Relaxed crystal structures

HfVO3 (R-3), relaxed in r2SCAN:
{"group": "R-3", "cell": {"a": 5.339, "c": 14.248}, "sites": [["V", "6c", 0, 0, 0.3477], ["Hf", "6c", 0, 0, 0.1443], ["O", "18f", 0.3048, 0.0095, 0.2482]]}

TaVO3 (R3c), relaxed in r2SCAN:
{"group": "R3c", "cell": {"a": 5.141, "c": 14.455}, "sites": [["Ta", "6a", 0, 0, 0], ["V", "6a", 0, 0, 0.1838], ["O", "18b", 0.0162, 0.3263, 0.091]]}

Al3V3O8 (R3m), relaxed in r2SCAN:
{"group": "R3m", "cell": {"a": 5.646, "c": 14.806}, "sites": [["Al", "3a", 0, 0, 0], ["Al", "3a", 0, 0, 0.3734], ["Al", "3a", 0, 0, 0.6321], ["V", "9b", 0.8375, 0.1625, 0.1683], ["O", "3a", 0, 0, 0.2546], ["O", "3a", 0, 0, 0.7525], ["O", "9b", 0.1594, 0.8406, 0.0769], ["O", "9b", 0.8397, 0.1603, 0.9245]]}

HfV3O6 (R3), relaxed in r2SCAN:
{"group": "R3", "cell": {"a": 5.136, "c": 14.152}, "sites": [["Hf", "3a", 0, 0, 0], ["V", "3a", 0, 0, 0.5067], ["V", "3a", 0, 0, 0.1984], ["V", "3a", 0, 0, 0.7], ["O", "9b", -0.0042, 0.3064, 0.1033], ["O", "9b", 0.6977, 1.0084, 0.6027]]}

HfV11O18 (P1), relaxed in r2SCAN:
{"group": "P1", "cell": {"a": 5.527, "b": 7.471, "c": 8.665, "alpha": 113.17, "beta": 105.43, "gamma": 97.1}, "sites": [["Hf", "1a", 0.003, -0.0059, -0.0046], ["V", "1a", 0.2829, 0.3666, 0.3416], ["V", "1a", 0.2735, 0.8575, 0.3351], ["V", "1a", 0.3249, 0.3383, 0.6667], ["V", "1a", 0.3257, 0.8366, 0.6589], ["V", "1a", 0.5933, 0.686, -0.0062], ["V", "1a", 0.6082, 0.2042, 1.0043], ["V", "1a", 0.6631, 0.6709, 0.3328], ["V", "1a", 0.6635, 0.1726, 0.3337], ["V", "1a", 0.9407, 0.5202, 0.6596], ["V", "1a", 0.9362, 0.0297, 0.6532], ["V", "1a", 0.9927, 0.4998, 1.0005], ["O", "1a", 0.0126, 0.3054, 0.1101], ["O", "1a", 0.0263, 0.3239, 0.7712], ["O", "1a", 0.0329, 0.3268, 0.4551], ["O", "1a", 0.2378, 0.0356, 0.5568], ["O", "1a", 0.2338, 0.0353, 0.8616], ["O", "1a", 0.2663, 0.0571, 0.2348], ["O", "1a", 0.3339, 0.641, 0.7674], ["O", "1a", 0.3545, 0.6592, 0.1295], ["O", "1a", 0.3693, 0.6655, 0.4382], ["O", "1a", 0.5753, 0.3706, 0.5438], ["O", "1a", 0.567, 0.3706, 0.2308], ["O", "1a", 0.5892, 0.3888, 0.8966], ["O", "1a", 0.6721, 0.9712, 0.4326], ["O", "1a", 0.6863, 0.9894, 0.0994], ["O", "1a", 0.6908, 0.9988, 0.7899], ["O", "1a", 0.8958, 0.6926, 0.8896], ["O", "1a", 0.8948, 0.6979, 0.204], ["O", "1a", 0.9293, 0.728, 0.56]]}
